Relaxed point defects in Mg2SiO4 (Pnma)

Each is one defect in a periodic cell, named by the atoms that it adds and removes. Nearby atoms may have rearranged, and its site needn't be the most stable one. Unless it was free, the lattice is the bulk crystal's, which may come from another functional.

B in place of one Si atom (BMg80O160Si39, charge -1), loosely relaxed in r2SCAN:
280
Lattice="-10.1835 -5.9744 9.5041 10.1835 -5.9744 9.5041 0 5.9744 14.2561" pbc="T T T"
Mg -2.27 -1.492 2.416
O 0.93 -1.491 3.644
Mg 2.856 -1.385 4.694
Mg -0.002 -0.003 4.752
O -3.434 -2.795 5.817
O -0.94 1.494 5.855
O 1.654 -2.805 6.068
O -0.555 -1.503 6.072
O 1.643 -0.204 6.058
Si 0.95 -1.505 6.772
Mg -5.093 -2.989 7.136
Mg 5.091 -2.981 7.13
Mg -2.276 -1.495 7.178
Si -0.961 -4.483 7.481
Si -0.942 1.494 7.473
O 0.54 -4.485 8.187
O -1.662 -3.181 8.194
O -1.652 0.196 8.19
O 0.564 1.493 8.162
O -4.166 -1.499 8.252
O -4.545 -4.482 8.445
O -6.751 -3.184 8.441
O 3.428 -3.185 8.443
O 0.929 -1.5 8.392
O 5.636 -4.483 8.45
Si -6.045 -4.482 9.166
Si 4.134 -4.484 9.155
Mg 2.819 -1.484 9.445
Mg -10.168 -5.966 9.513
Mg -0.007 -5.975 9.508
Mg 7.368 -4.475 9.545
Mg -0.004 -2.987 9.507
Mg 0.015 0.003 9.493
Mg 0.015 2.985 9.492
Mg -2.831 -4.481 9.562
Si -4.149 -1.511 9.876
O -3.434 -6.16 10.582
O 6.749 -6.164 10.566
O -0.932 -4.481 10.617
O -3.432 -2.803 10.583
O 6.743 -2.787 10.56
O -5.647 -1.505 10.58
O 4.538 -1.491 10.554
O -3.438 -0.198 10.566
O -0.922 1.495 10.607
O -8.515 -6.161 10.831
O 1.658 -6.169 10.819
O -6.014 -4.481 10.773
O 4.158 -4.482 10.773
O 1.658 -2.795 10.818
O -0.547 -1.488 10.82
O 1.665 -0.193 10.813
Si 0.954 -1.492 11.525
Mg 2.266 -4.48 11.842
Mg 2.279 1.497 11.827
Mg -2.287 -7.463 11.922
Mg 5.091 -5.975 11.881
Mg 5.089 -2.982 11.876
Mg -2.281 -1.496 11.919
Mg -5.096 -0.013 11.884
Mg -5.124 -5.935 11.978
Mg -7.826 -4.481 11.98
Mg -5.122 -3.027 11.978
Si -0.963 -4.48 12.236
Si 9.228 -4.48 12.232
Si -0.948 1.496 12.225
O -1.664 -5.784 12.942
O 8.516 -5.78 12.941
O -9.647 -4.481 12.947
O 0.541 -4.481 12.94
O -1.662 -3.175 12.941
O 8.514 -3.18 12.939
O -1.654 0.197 12.939
O 0.553 1.497 12.932
O -1.657 2.794 12.938
O -4.144 -7.489 12.994
O 6.023 -7.468 12.992
O -4.142 -1.473 12.993
O 6.017 -1.489 12.987
O 0.928 -7.467 13.149
O 0.931 -1.491 13.144
O 0.935 4.484 13.144
O 3.432 -5.781 13.195
O 5.636 -4.479 13.199
O 3.43 -3.18 13.194
O 3.432 0.197 13.187
O -6.698 -5.69 13.258
O -4.612 -4.481 13.266
O -6.697 -3.272 13.259
B -6.022 -4.48 13.886
Si 4.136 -4.48 13.907
Si 4.135 1.498 13.902
Mg 2.815 -7.467 14.218
Mg -7.327 -1.602 14.197
Mg 2.814 -1.491 14.212
Mg -0.002 -8.962 14.258
Mg -0.018 -5.973 14.261
Mg -2.902 -4.481 14.283
Mg 7.365 -4.48 14.297
Mg -0.016 -2.987 14.258
Mg 0.001 0.003 14.253
Mg -2.819 1.495 14.294
Mg 0.004 2.992 14.254
Si -4.127 -7.483 14.609
Si 6.045 -7.469 14.611
Si -4.125 -1.479 14.608
Si 6.042 -1.489 14.605
O -3.426 -8.789 15.324
O -5.629 -7.496 15.308
O 4.543 -7.468 15.316
O -3.405 -6.195 15.322
O 6.747 -6.167 15.324
O -3.404 -2.766 15.322
O 6.747 -2.79 15.317
O -5.627 -1.466 15.307
O 4.541 -1.491 15.312
O -3.424 -0.174 15.323
O 6.746 -0.189 15.318
O -6.01 -4.481 15.376
O -0.937 -4.48 15.366
O -0.928 1.497 15.363
O 4.159 -4.481 15.525
O 4.157 1.496 15.52
O 1.661 -8.769 15.569
O -0.547 -7.471 15.581
O 1.658 -6.168 15.571
O -8.54 -2.785 15.56
O 1.658 -2.793 15.569
O -0.546 -1.487 15.577
O 1.662 -0.191 15.569
O 1.656 3.182 15.57
O -0.544 4.484 15.574
Si 0.956 -7.47 16.284
Si 0.955 -1.492 16.281
Si 0.959 4.489 16.283
Mg -5.121 -5.935 16.535
Mg -7.854 -4.481 16.469
Mg -5.121 -3.026 16.535
Mg 5.09 -5.98 16.641
Mg 2.27 -4.482 16.593
Mg 5.09 -2.987 16.632
Mg -5.09 -0.007 16.634
Mg 5.088 0.006 16.634
Mg 2.273 1.503 16.593
Mg -2.284 -7.465 16.673
Mg -2.284 -1.498 16.67
Mg 7.911 -1.494 16.672
Si -0.953 -10.454 16.985
Si -0.956 -4.482 16.982
Si -0.956 1.492 16.981
O 0.55 -10.455 17.688
O -1.657 -9.154 17.698
O -4.169 -7.459 17.732
O -1.658 -5.782 17.697
O 0.547 -4.481 17.689
O -1.656 -3.179 17.697
O 8.531 -3.182 17.692
O -4.167 -1.503 17.734
O 6.021 -1.494 17.741
O -1.661 0.193 17.695
O 0.545 1.49 17.687
O -1.66 2.793 17.693
O 0.934 -7.471 17.902
O -6.749 -5.782 17.911
O 3.431 -5.784 17.95
O -4.547 -4.48 17.913
O -6.749 -3.178 17.91
O 3.432 -3.181 17.948
O 0.932 -1.493 17.899
O -6.752 0.197 17.945
O 3.427 0.203 17.947
O 3.428 2.808 17.948
O 5.637 -4.479 17.953
O -4.546 1.495 17.953
O 5.632 1.495 17.954
Si -6.047 -4.479 18.622
Si 4.136 -4.483 18.66
Si -6.047 1.496 18.659
Si 4.13 1.507 18.661
Mg -7.362 -1.502 18.948
Mg 0.015 -8.969 19.017
Mg 2.821 -7.483 18.982
Mg -0.002 -5.978 19.009
Mg -2.831 -4.479 19.031
Mg 7.369 -4.491 19.048
Mg -0.003 -2.989 19.008
Mg 2.817 -1.49 18.967
Mg -0.005 -0.001 19.009
Mg 0.012 2.986 19.006
Mg -2.819 1.491 19.051
Si -4.145 -7.461 19.347
Si -4.144 -1.499 19.349
Si 6.047 -1.498 19.359
O -0.936 -10.455 20.118
O -3.437 -6.162 20.064
O -0.935 -4.481 20.116
O -3.438 -2.798 20.069
O 6.752 -2.799 20.069
O -5.645 -1.494 20.059
O 4.544 -1.497 20.064
O -3.436 -0.199 20.066
O 6.752 -0.198 20.071
O -0.935 1.491 20.119
O -6.024 -4.478 20.246
O 1.668 -8.775 20.336
O -0.546 -7.472 20.328
O 1.656 -6.168 20.323
O 4.159 -4.482 20.278
O -8.518 -2.792 20.315
O 1.659 -2.795 20.322
O -0.551 -1.495 20.33
O 9.641 -1.496 20.324
O -8.522 -0.191 20.318
O 1.656 -0.195 20.322
O -6.021 1.495 20.277
O 4.156 1.49 20.279
Si 0.958 -7.475 21.035
Si -9.224 -1.492 21.029
Si 0.951 -1.496 21.035
Mg 2.272 -4.49 21.346
Mg 2.269 1.496 21.343
Mg -2.276 -7.468 21.418
Mg -5.096 -5.968 21.371
Mg -5.097 -2.983 21.379
Mg 5.09 -2.992 21.387
Mg -2.286 -1.494 21.427
Mg 7.915 -1.493 21.423
Mg -5.095 -0.003 21.387
Mg 5.091 0.001 21.382
Si -0.96 -4.481 21.733
O -1.663 -5.782 22.445
O 0.543 -4.477 22.438
O -1.664 -3.18 22.446
O -1.663 0.189 22.448
O 8.526 0.193 22.447
O -4.171 -1.489 22.506
O 6.023 -1.495 22.493
O 0.931 -7.472 22.652
O 3.43 -5.796 22.699
O -4.549 -4.479 22.696
O 5.633 -4.482 22.705
O -6.753 -3.176 22.694
O 3.427 -3.191 22.699
O 0.929 -1.495 22.653
O -6.752 0.197 22.695
O 3.432 0.188 22.699
Si 4.131 -4.495 23.412
Mg -7.361 -1.479 23.73
Mg 2.816 -1.5 23.72
Mg -0.001 -8.959 23.759
Mg 0.012 -5.975 23.756
Mg -2.824 -4.472 23.801
Mg -0.005 -2.987 23.761
Si -4.151 -1.477 24.13
Si 6.047 -1.492 24.111
O -3.441 -2.789 24.822
O 6.754 -2.791 24.823
O -5.65 -1.483 24.835
O 4.545 -1.495 24.816
O -0.934 -4.479 24.868
O 4.158 -4.479 25.031
O -0.554 -7.459 25.077
O 1.656 -6.158 25.074
O 1.657 -2.793 25.075
O -0.551 -1.494 25.082
Si 0.952 -7.457 25.778
Si 0.95 -1.493 25.788
Mg 2.273 -4.485 26.093
Mg -5.098 -2.974 26.14
Mg 5.093 -2.99 26.135
Si -0.956 -4.479 26.486
O -1.661 -5.781 27.198
O 0.545 -4.48 27.192
O -1.659 -3.18 27.2
O 0.931 -7.462 27.398
O 3.433 -3.177 27.45
Mg 0.003 -5.974 28.511
Mg -2.821 -4.483 28.553
O -0.929 -4.483 29.623
Mg 2.279 -4.481 30.851

B in place of one Si atom (BMg80O160Si39, charge +1), loosely relaxed in r2SCAN:
280
Lattice="-10.1835 -5.9744 9.5041 10.1835 -5.9744 9.5041 0 5.9744 14.2561" pbc="T T T"
Mg -2.272 -1.495 2.418
O 0.993 -1.495 3.654
Mg 0.02 0.004 4.742
Mg 2.763 -1.676 4.847
O -3.425 -2.794 5.816
O -0.904 1.494 5.855
O 1.626 -2.822 6.098
O -0.549 -1.484 6.065
O 1.688 -0.235 6.06
Si 0.934 -1.498 6.798
Mg -5.086 -2.988 7.124
Mg 5.098 -2.986 7.13
Mg -2.273 -1.49 7.173
Si -0.946 -4.483 7.48
Si -0.935 1.493 7.474
O 0.552 -4.486 8.191
O -1.65 -3.179 8.188
O -4.159 -1.499 8.244
O -1.644 0.194 8.187
O 0.573 1.494 8.167
O -4.531 -4.481 8.448
O 5.645 -4.479 8.446
O -6.743 -3.18 8.448
O 3.438 -3.177 8.437
O 0.929 -1.493 8.408
Si -6.03 -4.48 9.148
Si 4.144 -4.476 9.154
Mg 0.006 -5.975 9.508
Mg -2.792 -4.481 9.525
Mg 7.367 -4.482 9.544
Mg 0.007 -2.992 9.513
Mg 2.831 -1.487 9.459
Mg 0.012 0.005 9.506
Mg 0.007 2.982 9.509
Si -4.133 -1.505 9.86
O -3.417 -6.151 10.567
O 6.761 -6.17 10.567
O -0.928 -4.482 10.617
O -3.41 -2.807 10.564
O 6.763 -2.794 10.564
O -5.629 -1.533 10.586
O 4.554 -1.491 10.555
O -3.431 -0.204 10.572
O -0.927 1.49 10.612
O -8.499 -6.195 10.817
O 1.665 -6.164 10.82
O -6.007 -4.478 10.776
O 4.169 -4.478 10.771
O 1.669 -2.795 10.816
O -0.536 -1.491 10.827
O 1.672 -0.194 10.813
Si 0.968 -1.493 11.529
Mg -7.995 -4.487 11.69
Mg 2.28 -4.478 11.842
Mg 2.281 1.491 11.836
Mg -2.26 -7.468 11.921
Mg 5.098 -5.973 11.882
Mg -5.004 -5.905 11.874
Mg -4.991 -3.057 11.868
Mg 5.099 -2.986 11.88
Mg -2.253 -1.491 11.918
Mg -5.09 -0.007 11.878
Si -0.954 -4.481 12.235
Si 9.226 -4.481 12.229
Si -0.951 1.49 12.231
O -1.663 -5.78 12.948
O 8.534 -5.785 12.944
O -9.628 -4.481 12.909
O 0.549 -4.482 12.938
O -1.663 -3.181 12.946
O 8.536 -3.176 12.944
O -1.661 0.191 12.943
O 0.552 1.488 12.934
O -1.653 2.791 12.945
O 6.032 -7.468 12.99
O -4.195 -7.427 12.985
O -4.193 -1.533 12.983
O 6.032 -1.493 12.987
O 0.94 -1.494 13.147
O 0.936 -7.466 13.152
O 3.439 -5.781 13.195
O 5.648 -4.48 13.202
O 3.44 -3.18 13.194
O 3.438 0.195 13.192
O 0.939 4.476 13.151
O -6.815 -5.288 13.266
O -4.553 -4.476 13.303
O -6.83 -3.74 13.287
Si 4.145 -4.48 13.907
Si 4.144 1.494 13.905
B -5.739 -4.483 14.079
Mg 2.826 -7.465 14.219
Mg 2.827 -1.495 14.214
Mg 0.002 -8.957 14.265
Mg 0.01 -5.973 14.262
Mg -2.786 -4.481 14.338
Mg 7.372 -4.48 14.302
Mg 0.01 -2.987 14.257
Mg 0.007 -0.004 14.256
Mg -2.812 1.497 14.296
Mg 0.009 2.978 14.255
Mg -0.008 5.96 14.252
Mg -7.424 -1.295 14.358
Si -4.133 -7.46 14.602
Si 6.055 -7.466 14.608
Si -4.132 -1.502 14.6
Si 6.055 -1.493 14.605
O -3.451 -8.771 15.309
O 4.553 -7.469 15.314
O -5.65 -7.44 15.28
O -3.402 -6.187 15.328
O 6.761 -6.168 15.323
O -3.403 -2.775 15.328
O 6.76 -2.793 15.319
O -5.652 -1.524 15.276
O 4.553 -1.493 15.311
O -3.453 -0.189 15.307
O 6.76 -0.191 15.318
O -5.854 -4.487 15.447
O -0.921 -4.48 15.372
O -0.928 1.492 15.365
O 4.168 -4.481 15.525
O 4.169 1.5 15.523
O 1.667 -8.769 15.576
O -0.538 -7.467 15.583
O 1.669 -6.168 15.576
O 1.667 -2.796 15.57
O -8.494 -2.747 15.566
O -0.54 -1.494 15.576
O 1.667 -0.197 15.569
O 1.674 3.162 15.568
O -0.528 4.473 15.593
Si 0.964 -7.467 16.288
Si 0.962 -1.496 16.282
Si 0.974 4.456 16.287
Mg -7.869 -4.481 16.536
Mg -5.054 -5.962 16.626
Mg 5.1 -5.973 16.632
Mg 2.283 -4.479 16.592
Mg -5.054 -3.003 16.624
Mg 5.097 -2.987 16.632
Mg -5.087 -0.001 16.635
Mg 5.102 0 16.627
Mg 2.279 1.475 16.588
Mg -2.263 -7.467 16.675
Mg -2.261 -1.493 16.674
Mg 7.907 -1.497 16.678
Si -0.95 -10.455 16.989
Si -0.943 -4.48 16.991
Si -0.95 1.493 16.982
O 0.552 -10.456 17.698
O -1.656 -9.153 17.698
O -4.153 -7.469 17.736
O -1.647 -5.782 17.702
O 0.559 -4.48 17.694
O -1.651 -3.18 17.699
O 8.541 -3.182 17.691
O -4.156 -1.493 17.735
O 6.03 -1.492 17.74
O -1.657 0.194 17.693
O 0.552 1.498 17.689
O -1.653 2.797 17.695
O 0.94 -7.467 17.908
O -6.734 -5.777 17.913
O -6.734 -3.186 17.912
O 3.439 -3.183 17.949
O 0.939 -1.492 17.9
O -6.75 0.191 17.943
O 3.44 0.188 17.941
O 5.644 1.5 17.946
O 3.447 -5.786 17.951
O -4.527 -4.481 17.96
O 5.648 -4.482 17.954
O -4.54 1.493 17.952
O 3.435 2.788 17.955
Si -6.037 -4.481 18.646
Si 4.148 -4.481 18.66
Si -6.041 1.489 18.659
Si 4.149 1.48 18.657
Mg -0.006 -8.95 19.007
Mg 2.835 -7.461 18.963
Mg 0.012 -5.967 19.013
Mg 7.374 -4.483 19.045
Mg 0.007 -2.985 19.01
Mg -7.356 -1.503 18.964
Mg 2.824 -1.498 18.969
Mg 0.005 -0.001 19.007
Mg -0.023 2.98 19.013
Mg -2.806 -4.48 19.057
Mg -2.816 1.49 19.051
Si -4.128 -7.469 19.356
Si -4.132 -1.495 19.355
Si 6.052 -1.494 19.358
O -0.919 -10.456 20.115
O -3.421 -6.17 20.07
O -0.922 -4.48 20.123
O -3.426 -2.792 20.072
O 6.759 -2.795 20.068
O -5.634 -1.497 20.06
O 4.551 -1.494 20.065
O -3.429 -0.194 20.07
O 6.756 -0.192 20.071
O -0.93 1.49 20.118
O 1.689 -8.744 20.328
O 1.677 -6.152 20.325
O -6.022 -4.481 20.264
O 4.169 -4.487 20.279
O -8.515 -2.796 20.32
O 1.664 -2.792 20.324
O -0.542 -1.492 20.33
O 9.643 -1.496 20.335
O -8.518 -0.194 20.326
O 1.665 -0.193 20.323
O -6.019 1.491 20.277
O 4.162 1.499 20.275
O -0.524 -7.463 20.35
Si 0.978 -7.446 21.044
Si -9.221 -1.497 21.035
Si 0.959 -1.492 21.037
Mg 2.279 -4.463 21.344
Mg -2.272 -7.466 21.426
Mg -5.086 -5.974 21.381
Mg -5.086 -2.989 21.381
Mg 5.103 -2.987 21.381
Mg -2.269 -1.494 21.424
Mg 7.915 -1.497 21.426
Mg -5.087 -0.002 21.379
Mg 5.099 -0.002 21.387
Mg 2.278 1.469 21.362
Si -0.949 -4.479 21.74
O 0.552 -4.485 22.449
O -1.657 0.193 22.448
O -1.652 -5.783 22.451
O -1.656 -3.18 22.452
O -4.164 -1.487 22.501
O 6.03 -1.495 22.494
O 8.529 0.191 22.45
O 0.997 -7.466 22.668
O 3.436 -5.771 22.709
O -4.538 -4.479 22.702
O 5.646 -4.485 22.7
O -6.74 -3.176 22.698
O 3.441 -3.172 22.696
O 0.938 -1.493 22.654
O -6.743 0.194 22.705
O 3.438 0.196 22.7
Si 4.15 -4.465 23.411
Mg -7.352 -1.501 23.712
Mg 2.824 -1.487 23.723
Mg 0.021 -8.966 23.752
Mg -0.03 -5.966 23.771
Mg -2.82 -4.472 23.805
Mg 0.006 -2.985 23.765
Si -4.138 -1.477 24.117
Si 6.053 -1.495 24.112
O -3.437 -2.778 24.83
O 6.758 -2.796 24.824
O -5.635 -1.452 24.842
O 4.551 -1.494 24.818
O -0.938 -4.473 24.877
O 4.16 -4.485 25.029
O -0.55 -7.478 25.076
O 1.622 -6.134 25.113
O 1.665 -2.789 25.078
O -0.541 -1.491 25.085
Si 0.932 -7.462 25.81
Si 0.962 -1.488 25.791
Mg 2.271 -4.451 26.119
Mg -5.093 -2.977 26.134
Mg 5.099 -2.985 26.14
Si -0.958 -4.475 26.495
O -1.657 -5.781 27.203
O 0.543 -4.471 27.204
O -1.667 -3.176 27.206
O 0.926 -7.468 27.42
O 3.436 -3.182 27.454
Mg -0.001 -5.97 28.524
Mg -2.817 -4.484 28.556
O -0.93 -4.478 29.628
Mg 2.277 -4.482 30.85

Na in place of one Mg atom (Mg31NaO64Si16, charge +1, atomic moments summing to 1.7 μB), relaxed in r2SCAN:
112
Lattice="0 -5.9744 -9.5041 0 5.9744 -9.5041 10.1835 -5.9744 0" pbc="T T T"
O 1.763 -0.274 -17.579
Si 1.004 -1.547 -16.906
Mg 5.084 -2.988 -16.638
Si 9.202 -4.453 -16.286
O 8.521 -5.775 -15.578
O 0.534 1.49 -15.599
O 8.515 -3.164 -15.53
O 6.011 -1.498 -15.533
O 5.645 -4.483 -15.313
O 3.433 -3.185 -15.313
O 0.961 -1.515 -15.297
O 3.439 0.191 -15.302
Si 4.146 -4.484 -14.605
Mg 2.831 -1.495 -14.285
Mg 0 0.006 -14.257
Mg 7.366 -4.475 -14.204
Si 6.037 -1.499 -13.917
O 6.745 -6.167 -13.202
O 9.254 -4.483 -13.151
O 6.746 -2.793 -13.197
O 4.542 -1.498 -13.2
O 4.165 -4.482 -12.988
O 9.634 -7.471 -12.925
O 1.659 -2.793 -12.924
O 1.659 -0.197 -12.931
Si 0.949 -1.49 -12.214
Mg 7.887 -7.421 -11.854
Mg 5.082 -5.973 -11.881
Mg 2.298 -4.489 -11.947
Mg 5.092 -2.986 -11.878
Mg 7.903 -1.51 -11.861
Mg 5.1 -0.002 -11.883
Mg 2.284 1.496 -11.926
Si 9.235 -4.478 -11.534
O 0.509 -4.372 -10.966
O 8.504 -9.112 -10.862
O 6.013 -7.459 -10.781
O 8.515 -5.77 -10.821
O 8.538 -3.171 -10.823
O 6.032 -1.496 -10.78
O 0.555 1.476 -10.837
O 3.415 -5.768 -10.566
O 5.634 -4.48 -10.556
O 3.426 -3.178 -10.568
O 0.923 -1.5 -10.599
O 3.442 0.185 -10.567
O 5.653 1.489 -10.553
O 3.447 2.78 -10.565
O 1.018 4.377 -10.633
Si 4.133 -4.475 -9.851
Si 4.148 1.481 -9.851
Mg 2.816 -7.473 -9.582
Mg 10.157 -8.967 -9.486
Mg 10.182 -5.976 -9.507
Mg 7.368 -4.482 -9.467
Mg 2.814 -1.495 -9.547
Mg 0.025 2.99 -9.527
Mg 7.365 1.496 -9.431
Si 6.033 -7.458 -9.163
Si 6.048 -1.502 -9.163
O 4.528 -7.466 -8.461
O 4.547 -1.496 -8.458
O 9.163 -10.353 -8.38
O 6.735 -8.756 -8.449
O 6.739 -6.162 -8.447
O 9.259 -4.478 -8.415
O 6.756 -2.799 -8.447
O 6.766 -0.209 -8.448
O 9.627 -7.452 -8.177
O 4.149 -4.481 -8.235
O 1.643 -2.806 -8.191
O 1.666 -0.208 -8.193
O 4.168 1.482 -8.233
O 1.677 3.135 -8.152
O 9.673 -1.605 -8.048
Si 0.947 -1.499 -7.479
Mg 2.278 -4.467 -7.153
Mg 2.293 1.444 -7.16
Mg 7.897 -7.473 -7.088
Mg 5.081 -5.975 -7.131
Mg 5.09 -2.991 -7.137
Mg 7.884 -1.488 -7.068
Mg 5.099 -0.004 -7.132
Si 9.231 -4.487 -6.8
O 8.522 -5.78 -6.083
O 8.523 -3.183 -6.09
O 0.547 1.494 -6.089
O 6.016 -1.495 -6.026
O 0.928 -1.493 -5.862
O 5.639 -4.479 -5.814
O 3.434 -3.185 -5.818
O 3.437 0.19 -5.812
Si 4.144 -4.478 -5.097
Mg 10.181 -5.984 -4.757
Mg -0.001 -2.988 -4.755
Mg 10.182 -2.988 -4.755
Mg 2.816 -1.502 -4.809
Mg 7.351 -4.482 -4.729
Si 6.035 -1.493 -4.409
O 6.742 -6.167 -3.712
O 9.22 -4.463 -3.717
O 6.749 -2.792 -3.702
O 4.536 -1.494 -3.701
O 4.17 -4.479 -3.481
O 1.667 -2.813 -3.484
O 9.648 -7.467 -3.414
O 1.661 -0.202 -3.435
Si 0.98 -1.524 -2.728
Mg 5.098 -2.989 -2.376
Si 9.177 -4.43 -2.108
O 8.42 -5.704 -1.433
Na 0 -0.001 -0.001

Na in place of one Mg atom (Mg31NaO64Si16, charge +2, atomic moments summing to 0.8 μB), loosely relaxed in r2SCAN:
112
Lattice="0 -5.9744 -9.5041 0 5.9744 -9.5041 10.1835 -5.9744 0" pbc="T T T"
Mg 5.064 -2.985 -16.613
Si 9.173 -4.481 -16.287
O 8.465 -5.788 -15.57
O 8.465 -3.174 -15.57
O 6.067 -1.509 -15.518
O 0.435 1.493 -15.531
O 5.63 -4.481 -15.305
O 3.436 -3.18 -15.308
O 0.933 -1.43 -15.296
O 3.634 0.141 -15.197
Si 4.14 -4.482 -14.583
Mg 2.866 -1.472 -14.287
Mg 10.155 -5.946 -14.223
Mg 7.352 -4.481 -14.215
Mg 10.155 -3.017 -14.223
Mg 0.103 -3.007 -14.105
Si 6.044 -1.542 -13.9
O 6.766 -6.141 -13.177
O 6.765 -2.82 -13.178
O 4.562 -1.532 -13.172
O 9.217 -4.482 -13.142
O 4.158 -4.482 -12.971
O 9.67 -7.485 -12.874
O 1.713 -2.785 -12.908
O 1.684 -0.186 -12.916
Si 1.005 -1.486 -12.2
Mg 5.107 -5.949 -11.875
Mg 2.306 -4.482 -11.875
Mg 5.107 -3.014 -11.876
Mg 5.077 -0.036 -11.851
Mg 2.294 1.493 -11.943
Mg 7.888 -7.423 -11.841
Mg 7.888 -1.54 -11.84
Si 9.217 -4.482 -11.535
O 0.428 -4.484 -11.036
O 8.423 -9.163 -10.884
O 0.556 1.492 -10.869
O 5.994 -7.451 -10.762
O 8.538 -5.787 -10.806
O 8.538 -3.176 -10.807
O 5.993 -1.512 -10.763
O 5.677 -4.481 -10.578
O 0.99 -1.532 -10.568
O 5.609 1.493 -10.55
O 0.99 4.517 -10.569
O 3.467 -5.772 -10.53
O 3.468 -3.19 -10.531
O 3.401 0.196 -10.546
O 3.401 2.79 -10.545
Si 4.202 -4.481 -9.81
Si 4.12 1.493 -9.847
Mg 10.055 -9.019 -9.615
Mg 2.876 -7.48 -9.624
Mg 2.877 -1.483 -9.624
Mg 0.033 -0.032 -9.614
Mg 0.033 3.017 -9.615
Mg 7.358 -4.481 -9.456
Mg 7.298 1.494 -9.461
Si 6.004 -7.459 -9.153
Si 6.005 -1.503 -9.153
O 1.547 -5.159 -8.742
O 1.549 -3.816 -8.748
O 6.668 -8.79 -8.455
O 9.359 -4.482 -8.482
O 6.669 -0.172 -8.456
O 9.106 -10.456 -8.411
O 4.505 -7.448 -8.43
O 6.791 -6.212 -8.421
O 6.791 -2.751 -8.421
O 4.506 -1.514 -8.43
O 9.607 -7.661 -8.253
O 9.607 -1.304 -8.254
O 4.368 -4.48 -8.22
O 4.106 1.493 -8.229
O 1.446 -0.167 -8.062
O 1.446 3.151 -8.062
Mg 7.798 -7.639 -7.172
Mg 7.798 -1.323 -7.171
Si 0.38 -0.995 -7.164
Si 0.38 3.979 -7.165
Mg 5.134 -5.965 -7.096
Mg 5.135 -2.997 -7.096
Mg 5.065 -0.003 -7.109
Mg 2.377 1.492 -7.123
Na 2.375 -4.481 -6.884
Si 9.565 -4.482 -6.899
O 9.118 -6.018 -6.413
O 9.119 -2.946 -6.413
O 6.067 -1.478 -6.013
O 0.734 1.493 -5.944
O 5.789 -4.481 -5.774
O 0.934 -1.559 -5.79
O 3.437 0.191 -5.804
O 3.634 -3.128 -5.693
Si 4.268 -4.481 -5.051
Mg 2.866 -1.516 -4.783
Mg 0.102 0.019 -4.601
Mg 7.17 -4.48 -4.404
Si 6.044 -1.445 -4.395
O 9.105 -4.482 -3.77
O 6.77 -6.228 -3.675
O 6.769 -2.733 -3.675
O 4.561 -1.455 -3.668
O 9.67 -7.452 -3.369
O 4.268 -4.481 -3.431
O 1.685 -2.804 -3.411
O 1.713 -0.204 -3.405
Si 1.005 -1.503 -2.696
Mg 5.077 -2.952 -2.347
Si 9.101 -4.482 -2.121
O 8.421 -5.774 -1.379
Mg 10.052 -5.92 -0.11
